Relaxed structures from a DFT study of these cases:
- the step along [1-11] on the (110) surface of MoSi2; C11b structure, unreconstructed, one layer high, from the vicinal (4 3 -1) surface with terraces 13.7 Å wide
- the (4 3 -1) surface of MoSi2; C11b structure, unreconstructed, vicinal to (110)

They can include metastable forms, forms that only their symmetry keeps from distorting, and reference structures, such as a clean host or a free molecule. Many lattices were held, and may come from another functional.

A slab (29 Mo and 56 Si atoms), relaxed in PBEsol:
85
Lattice="4.5153 0 0 -1.1376 13.8659 0 0 0 29.8" pbc="T T F"
Mo 0.018 1.532 6.139
Si 2.263 2.694 6.279
Si 0.006 4.012 6.496
Mo 2.252 5.293 6.742
Si -0.027 6.61 6.881
Si 2.283 7.863 7.084
Mo -0.002 9.165 7.356
Si 2.227 10.506 7.496
Si 0.021 11.748 7.669
Si 1.16 0.466 8.033
Mo 2.252 13.047 7.953
Si 3.406 1.739 8.317
Mo 1.138 3.06 8.608
Si 3.377 4.323 8.765
Si 1.14 5.596 8.97
Mo 3.38 6.885 9.212
Si 1.107 8.182 9.378
Si 3.393 9.453 9.577
Mo 1.121 10.729 9.83
Si 3.368 12.039 9.983
Si 1.135 13.309 10.189
Mo 0.007 0.73 10.446
Si 2.254 2.02 10.662
Si 0.007 3.298 10.885
Mo 2.258 4.595 11.114
Si -0.008 5.88 11.309
Si 2.26 7.16 11.514
Mo -0.005 8.448 11.728
Si 2.246 9.741 11.925
Si 0 11.02 12.13
Mo 2.25 12.307 12.351
Si -0.016 13.594 12.554
Si 3.398 1.001 12.774
Mo 1.13 2.291 12.999
Si 3.378 3.582 13.213
Si 1.136 4.859 13.424
Mo 3.383 6.152 13.637
Si 1.116 7.444 13.84
Si 3.39 8.722 14.045
Mo 1.121 10.012 14.26
Si 3.368 11.305 14.467
Si 1.129 12.579 14.678
Mo 0 0 14.9
Si 2.249 1.287 15.122
Si 0.01 2.561 15.333
Mo 2.256 3.854 15.54
Si -0.012 5.144 15.755
Si 2.262 6.421 15.96
Mo -0.005 7.714 16.163
Si 2.242 9.007 16.376
Si 0 10.284 16.587
Mo 2.248 11.575 16.801
Si -0.02 12.865 17.026
Si 3.394 0.272 17.246
Mo 1.127 1.559 17.449
Si 3.378 2.846 17.67
Si 1.132 4.124 17.875
Mo 3.383 5.418 18.072
Si 1.118 6.706 18.286
Si 3.386 7.986 18.491
Mo 1.119 9.271 18.686
Si 3.37 10.568 18.915
Si 1.124 11.846 19.138
Mo 3.371 13.136 19.354
Si 2.243 0.557 19.611
Si 0.009 1.827 19.817
Mo 2.257 3.137 19.97
Si -0.015 4.412 20.223
Si 2.271 5.684 20.422
Mo -0.002 6.981 20.588
Si 2.238 8.27 20.83
Si 0 9.543 21.035
Mo 2.239 10.806 21.192
Si -0.028 12.127 21.483
Mo 1.126 0.819 21.847
Si 2.217 13.4 21.767
Si 3.356 2.118 22.131
Si 1.151 3.36 22.304
Mo 3.379 4.701 22.444
Si 1.094 6.003 22.716
Si 3.405 7.256 22.919
Mo 1.126 8.573 23.058
Si 3.372 9.854 23.304
Si 1.115 11.172 23.521
Mo 3.359 12.334 23.661

A slab (21 Mo and 40 Si atoms), relaxed in PBEsol:
61
Lattice="4.5153 0 0 -1.1376 13.8659 0 0 0 24.7" pbc="T T F"
Mo 1.144 3.092 6.129
Si 3.39 4.256 6.268
Si 1.134 5.571 6.484
Mo 3.38 6.857 6.726
Si 1.101 8.173 6.87
Si 3.41 9.427 7.078
Mo 1.125 10.73 7.346
Si 3.354 12.065 7.495
Si 1.149 13.309 7.674
Mo 0.002 0.74 7.948
Si 2.287 2.027 8.029
Si 0.018 3.298 8.31
Mo 2.267 4.621 8.596
Si -0.009 5.887 8.752
Si 2.269 7.16 8.956
Mo -0.007 8.449 9.2
Si 2.235 9.748 9.372
Si 0.005 11.018 9.574
Mo 2.249 12.292 9.827
Si -0.019 13.601 9.988
Si 3.4 1.003 10.192
Mo 1.135 2.29 10.439
Si 3.381 3.578 10.656
Si 1.134 4.858 10.874
Mo 3.386 6.156 11.096
Si 1.121 7.442 11.294
Si 3.385 8.725 11.504
Mo 1.122 10.014 11.719
Si 3.372 11.305 11.931
Si 1.123 12.583 12.14
Mo 0 0 12.35
Si 2.254 1.283 12.56
Si 0.005 2.561 12.769
Mo 2.256 3.852 12.981
Si -0.007 5.141 13.196
Si 2.257 6.424 13.406
Mo -0.008 7.71 13.604
Si 2.244 9.008 13.826
Si -0.003 10.288 14.044
Mo 2.243 11.576 14.261
Si -0.023 12.863 14.508
Si 3.397 0.265 14.712
Mo 1.129 1.574 14.873
Si 3.373 2.848 15.126
Si 1.143 4.118 15.328
Mo 3.385 5.417 15.5
Si 1.108 6.706 15.744
Si 3.387 7.979 15.948
Mo 1.11 9.245 16.104
Si 3.36 10.568 16.39
Si 1.091 11.839 16.671
Mo 3.376 13.126 16.752
Si 2.229 0.557 17.026
Si 0.024 1.8 17.205
Mo 2.252 3.136 17.354
Si -0.032 4.439 17.622
Si 2.277 5.693 17.83
Mo -0.003 7.009 17.974
Si 2.244 8.295 18.216
Si -0.012 9.61 18.432
Mo 2.233 10.774 18.571

A slab (27 Mo and 56 Si atoms), relaxed in PBEsol:
83
Lattice="4.5153 0 0 -1.1376 13.8659 0 0 0 29.4" pbc="T T F"
Si 2.174 2.837 5.887
Si 0.034 4.052 6.251
Mo 2.274 5.356 6.553
Si -0.003 6.63 6.713
Si 2.286 7.897 6.907
Mo -0.002 9.171 7.174
Si 2.226 10.478 7.317
Si 0.018 11.731 7.524
Mo 2.25 13.015 7.802
Si 1.102 0.456 7.911
Si 3.393 1.693 7.937
Mo 1.137 3.043 8.341
Si 3.387 4.314 8.53
Si 1.155 5.616 8.766
Mo 3.396 6.903 9.03
Si 1.116 8.189 9.197
Si 3.4 9.455 9.403
Mo 1.126 10.732 9.652
Si 3.367 12.035 9.82
Si 1.137 13.31 10.016
Mo 0.006 0.727 10.257
Si 2.26 2.016 10.408
Si 0.012 3.283 10.645
Mo 2.256 4.585 10.882
Si -0.011 5.871 11.102
Si 2.262 7.158 11.32
Mo -0.002 8.447 11.543
Si 2.246 9.738 11.746
Si -0.002 11.018 11.955
Mo 2.248 12.303 12.166
Si -0.018 13.6 12.357
Si 3.398 1.004 12.568
Mo 1.134 2.295 12.787
Si 3.379 3.58 12.99
Si 1.139 4.854 13.207
Mo 3.384 6.149 13.43
Si 1.115 7.443 13.646
Si 3.39 8.721 13.858
Mo 1.12 10.009 14.074
Si 3.366 11.303 14.288
Si 1.128 12.578 14.49
Mo 0 0 14.7
Si 2.249 1.288 14.91
Si 0.011 2.563 15.112
Mo 2.257 3.857 15.326
Si -0.012 5.145 15.542
Si 2.263 6.423 15.754
Mo -0.006 7.717 15.97
Si 2.239 9.012 16.193
Si -0.001 10.286 16.41
Mo 2.244 11.571 16.613
Si -0.02 12.862 16.832
Si 3.395 0.266 17.043
Mo 1.129 1.563 17.234
Si 3.379 2.848 17.445
Si 1.132 4.128 17.654
Mo 3.38 5.419 17.857
Si 1.115 6.708 18.08
Si 3.388 7.995 18.298
Mo 1.121 9.281 18.518
Si 3.366 10.583 18.755
Si 1.118 11.849 18.992
Mo 3.372 13.139 19.143
Si 2.24 0.556 19.384
Si 0.011 1.831 19.58
Mo 2.252 3.134 19.748
Si -0.022 4.411 19.997
Si 2.262 5.677 20.203
Mo -0.018 6.963 20.37
Si 2.223 8.25 20.634
Si -0.01 9.552 20.87
Mo 2.24 10.823 21.059
Si -0.015 12.173 21.463
Si 2.276 13.41 21.489
Mo 1.128 0.851 21.598
Si 3.359 2.135 21.876
Si 1.151 3.388 22.083
Mo 3.38 4.695 22.226
Si 1.092 5.969 22.493
Si 3.381 7.236 22.687
Mo 1.104 8.51 22.847
Si 3.343 9.814 23.149
Si 1.204 11.029 23.513

A slab (19 Mo and 40 Si atoms), relaxed in PBEsol:
59
Lattice="4.5153 0 0 -1.1376 13.8659 0 0 0 24.3" pbc="T T F"
Si 3.298 4.41 5.875
Si 1.156 5.626 6.242
Mo 3.396 6.927 6.545
Si 1.12 8.197 6.714
Si 3.409 9.464 6.912
Mo 1.123 10.734 7.175
Si 3.353 12.036 7.32
Si 1.146 13.292 7.524
Mo 0.002 0.708 7.789
Si 2.231 2.017 7.898
Si 0 3.256 7.919
Mo 2.262 4.61 8.325
Si -0.004 5.882 8.521
Si 2.278 7.182 8.764
Mo 0.004 8.467 9.029
Si 2.241 9.752 9.206
Si 0.013 11.019 9.41
Mo 2.255 12.295 9.651
Si -0.021 13.595 9.818
Si 3.402 1.004 10.004
Mo 1.132 2.291 10.235
Si 3.385 3.58 10.391
Si 1.136 4.848 10.628
Mo 3.38 6.151 10.871
Si 1.113 7.438 11.103
Si 3.384 8.722 11.331
Mo 1.121 10.009 11.546
Si 3.375 11.295 11.754
Si 1.126 12.574 11.967
Mo 0 0 12.15
Si 2.252 1.292 12.333
Si 0.003 2.571 12.546
Mo 2.257 3.857 12.754
Si -0.007 5.144 12.969
Si 2.264 6.428 13.197
Mo -0.003 7.715 13.429
Si 2.242 9.018 13.672
Si -0.007 10.286 13.909
Mo 2.246 11.575 14.065
Si -0.024 12.862 14.296
Si 3.398 0.271 14.482
Mo 1.123 1.571 14.649
Si 3.365 2.847 14.89
Si 1.136 4.114 15.094
Mo 3.374 5.399 15.271
Si 1.099 6.684 15.536
Si 3.382 7.984 15.779
Mo 1.116 9.256 15.975
Si 3.378 10.61 16.381
Si 1.147 11.849 16.402
Mo 3.376 13.158 16.511
Si 2.232 0.574 16.776
Si 0.025 1.83 16.98
Mo 2.255 3.131 17.125
Si -0.031 4.402 17.388
Si 2.258 5.669 17.586
Mo -0.018 6.939 17.755
Si 2.222 8.24 18.058
Si 0.08 9.455 18.425

A slab (28 Mo and 56 Si atoms), relaxed in PBEsol:
84
Lattice="4.5153 0 0 -1.1376 13.8659 0 0 0 29.6" pbc="T T F"
Si 3.435 2.3 6.075
Mo 1.189 3.42 6.321
Si 3.392 4.754 6.468
Si 1.158 5.932 6.673
Mo 3.387 7.249 6.956
Si 1.101 8.551 7.106
Si 3.403 9.813 7.288
Mo 1.115 11.089 7.589
Si 3.343 12.382 7.695
Si 1.151 13.649 7.902
Mo -0.009 1.105 8.125
Si 2.24 2.367 8.277
Si 0.008 3.674 8.54
Mo 2.258 4.972 8.801
Si -0.013 6.258 8.969
Si 2.271 7.522 9.18
Mo -0.009 8.812 9.43
Si 2.233 10.105 9.602
Si -0.001 11.374 9.803
Mo 2.246 12.659 10.046
Si 1.113 0.084 10.226
Si 3.397 1.356 10.406
Mo 1.125 2.646 10.658
Si 3.374 3.941 10.877
Si 1.13 5.222 11.093
Mo 3.383 6.515 11.32
Si 1.116 7.803 11.522
Si 3.385 9.082 11.733
Mo 1.119 10.372 11.949
Si 3.368 11.661 12.154
Si 1.128 12.94 12.358
Mo 0 0.363 12.572
Si 2.248 1.651 12.772
Si 0.009 2.923 12.987
Mo 2.255 4.216 13.207
Si -0.012 5.511 13.422
Si 2.262 6.787 13.634
Mo -0.006 8.08 13.853
Si 2.24 9.374 14.063
Si 0 10.649 14.273
Mo 2.247 11.938 14.486
Si -0.019 13.229 14.696
Si 3.397 0.637 14.904
Mo 1.13 1.928 15.114
Si 3.377 3.217 15.327
Si 1.138 4.492 15.537
Mo 3.383 5.786 15.747
Si 1.116 7.079 15.966
Si 3.39 8.355 16.178
Mo 1.122 9.65 16.393
Si 3.369 10.943 16.613
Si 1.13 12.215 16.828
Mo 3.378 13.503 17.028
Si 2.25 0.926 17.242
Si 0.01 2.205 17.446
Mo 2.259 3.494 17.651
Si -0.007 4.784 17.867
Si 2.262 6.062 18.078
Mo -0.005 7.351 18.28
Si 2.247 8.644 18.507
Si 0.003 9.925 18.723
Mo 2.253 11.22 18.942
Si -0.019 12.51 19.194
Si 2.265 13.782 19.374
Mo 1.131 1.207 19.554
Si 3.379 2.492 19.797
Si 1.145 3.761 19.998
Mo 3.386 5.054 20.17
Si 1.106 6.343 20.42
Si 3.391 7.608 20.631
Mo 1.12 8.894 20.799
Si 3.369 10.191 21.06
Si 1.137 11.499 21.323
Mo 3.387 12.761 21.475
Si 2.226 0.217 21.698
Si 0.035 1.484 21.905
Mo 2.263 2.777 22.011
Si -0.026 4.053 22.312
Si 2.276 5.315 22.494
Mo -0.009 6.617 22.644
Si 2.219 7.934 22.927
Si -0.015 9.112 23.132
Mo 2.189 10.446 23.279
Si -0.057 11.566 23.525

A slab (20 Mo and 40 Si atoms), relaxed in PBEsol:
60
Lattice="4.5153 0 0 -1.1376 13.8659 0 0 0 24.5" pbc="T T F"
Si 0.052 3.875 6.071
Mo 2.32 4.999 6.309
Si 0.009 6.331 6.457
Si 2.291 7.509 6.668
Mo 0.005 8.825 6.95
Si 2.238 10.122 7.108
Si 0.022 11.387 7.293
Mo 2.25 12.657 7.585
Si 1.103 0.083 7.695
Si 3.422 1.352 7.897
Mo 1.123 2.673 8.11
Si 3.369 3.939 8.266
Si 1.138 5.247 8.528
Mo 3.389 6.544 8.792
Si 1.117 7.83 8.965
Si 3.401 9.093 9.181
Mo 1.123 10.381 9.429
Si 3.365 11.672 9.604
Si 1.134 12.942 9.804
Mo 0.002 0.361 10.037
Si 2.247 1.654 10.218
Si 0.013 2.926 10.394
Mo 2.255 4.216 10.641
Si -0.01 5.512 10.867
Si 2.26 6.793 11.086
Mo -0.002 8.087 11.317
Si 2.245 9.375 11.529
Si -0.003 10.651 11.745
Mo 2.249 11.938 11.948
Si -0.015 13.224 12.151
Si 3.392 0.642 12.349
Mo 1.129 1.928 12.552
Si 3.381 3.215 12.755
Si 1.132 4.491 12.971
Mo 3.38 5.779 13.183
Si 1.118 7.073 13.414
Si 3.388 8.354 13.633
Mo 1.122 9.65 13.859
Si 3.365 10.939 14.106
Si 1.131 12.212 14.282
Mo 3.376 13.505 14.463
Si 2.244 0.924 14.696
Si 0.013 2.194 14.896
Mo 2.255 3.485 15.071
Si -0.024 4.773 15.319
Si 2.261 6.036 15.535
Mo -0.012 7.322 15.708
Si 2.239 8.619 15.972
Si 0.009 9.927 16.234
Mo 2.255 11.193 16.39
Si -0.044 12.514 16.603
Si 2.275 13.783 16.805
Mo 1.127 1.209 16.915
Si 3.356 2.479 17.207
Si 1.14 3.744 17.392
Mo 3.373 5.041 17.55
Si 1.087 6.357 17.832
Si 3.369 7.535 18.043
Mo 1.057 8.867 18.191
Si 3.326 9.991 18.429
